Relaxed structures: P-3m1 SnS2(0001) on Cmc21 K2S3(110)

4 cells of SnS2(0001) on 1 of K2S3(110), with [1-100] along [1-10]; the film is strained by +0.2% and −3.4% in the plane and +1.3% along its normal. The learned potential PET-MAD placed the film on the substrate, for up to three pairs of terminations. DFT then relaxed up to 6 Å on each side of the interface, with the rest of the substrate held and the rest of the film rigid, and the same atoms of each slab alone.

The interface (16 K, 56 S and 16 Sn atoms), relaxed in r2SCAN+rVV10:
88
Lattice="6.1305 0 0 0 7.3464 0 0 0 60.48" pbc="T T F"
S 2.32 0.836 7.216
K 5.366 0.17 7.315
S 1.277 2.196 8.383
K 1.996 5.571 9.066
S 5.08 4.868 9.195
S 0.63 1.19 10.1
K 3.714 2.012 10.219
S 4.521 6.028 10.844
S 3.162 4.857 11.926
K 0.095 3.683 12.154
K 1.27 0.01 13.013
S 4.366 1.186 13.228
S 3.016 2.363 14.3
K 3.821 5.715 14.892
S 0.783 4.859 15.104
S 2.392 1.186 15.906
K 5.485 2.042 16.118
S 0.159 6.037 16.711
S 4.94 4.859 17.783
K 1.905 3.683 17.998
K 3.087 0.01 18.868
S 0.052 1.186 19.083
S 4.833 2.363 20.155
K 5.638 5.715 20.747
S 2.6 4.859 20.959
S 4.21 1.186 21.761
K 1.171 2.042 21.973
S 1.976 6.037 22.566
S 0.626 4.859 23.638
K 3.723 3.683 23.852
K 4.917 0.034 24.733
S 1.875 1.192 24.977
S 0.509 2.376 26.041
K 1.286 5.711 26.643
S 4.383 4.852 26.756
S 6.018 1.192 27.65
K 2.952 1.902 27.94
S 3.769 5.96 28.413
S 2.575 4.723 29.548
K 5.666 3.798 29.603
S 4.565 1.808 32.268
S 1.474 3.618 32.305
S 4.578 5.484 32.28
S 1.488 7.323 32.288
Sn 0.484 1.802 33.801
Sn 3.556 3.644 33.772
Sn 0.471 5.484 33.794
Sn 3.534 7.321 33.768
S 2.552 1.81 35.264
S 5.59 3.643 35.277
S 2.535 5.483 35.251
S 5.583 7.327 35.267
S 4.612 1.816 38.335
S 1.546 3.653 38.335
S 4.612 5.489 38.335
S 1.546 7.326 38.335
Sn 0.528 1.817 39.822
Sn 3.594 3.654 39.822
Sn 0.528 5.49 39.822
Sn 3.594 7.327 39.822
S 2.576 1.817 41.305
S 5.642 3.653 41.305
S 2.576 5.49 41.305
S 5.642 7.326 41.305
S 4.612 1.816 44.341
S 1.546 3.653 44.341
S 4.612 5.489 44.341
S 1.546 7.326 44.341
Sn 0.528 1.817 45.827
Sn 3.594 3.654 45.827
Sn 0.528 5.49 45.827
Sn 3.594 7.327 45.827
S 2.576 1.817 47.311
S 5.642 3.653 47.311
S 2.576 5.49 47.311
S 5.642 7.326 47.311
S 4.667 1.822 50.337
S 1.602 3.659 50.337
S 4.667 5.496 50.337
S 1.602 7.332 50.337
Sn 0.585 1.824 51.822
Sn 3.65 3.661 51.822
Sn 0.585 5.497 51.822
Sn 3.65 7.334 51.822
S 2.635 1.823 53.307
S 5.7 3.66 53.307
S 2.635 5.497 53.307
S 5.7 7.333 53.307

The strained slab of P-3m1 SnS2(0001) alone (32 S and 16 Sn atoms), relaxed in r2SCAN+rVV10:
48
Lattice="6.1305 0 0 0 7.3464 0 0 0 34.56" pbc="T T F"
S 4.557 1.818 6.798
S 1.49 3.654 6.798
S 4.556 5.492 6.797
S 1.491 7.329 6.797
Sn 0.476 1.819 8.283
Sn 3.541 3.655 8.282
Sn 0.476 5.491 8.282
Sn 3.541 7.329 8.282
S 2.525 1.817 9.767
S 5.589 3.654 9.767
S 2.524 5.491 9.766
S 5.588 7.326 9.767
S 4.617 1.812 12.791
S 1.552 3.648 12.791
S 4.617 5.485 12.791
S 1.552 7.322 12.791
Sn 0.534 1.813 14.278
Sn 3.599 3.649 14.278
Sn 0.534 5.486 14.278
Sn 3.599 7.322 14.278
S 2.582 1.812 15.761
S 5.647 3.649 15.761
S 2.582 5.485 15.761
S 5.647 7.322 15.761
S 4.617 1.812 18.797
S 1.552 3.648 18.797
S 4.617 5.485 18.797
S 1.552 7.322 18.797
Sn 0.534 1.813 20.283
Sn 3.599 3.649 20.283
Sn 0.534 5.486 20.283
Sn 3.599 7.322 20.283
S 2.582 1.812 21.767
S 5.647 3.649 21.767
S 2.582 5.485 21.767
S 5.647 7.322 21.767
S 4.672 1.818 24.793
S 1.607 3.655 24.793
S 4.672 5.491 24.793
S 1.607 7.328 24.793
Sn 0.59 1.82 26.278
Sn 3.655 3.656 26.278
Sn 0.59 5.493 26.278
Sn 3.655 7.329 26.278
S 2.64 1.819 27.763
S 5.706 3.656 27.763
S 2.64 5.492 27.763
S 5.706 7.329 27.763
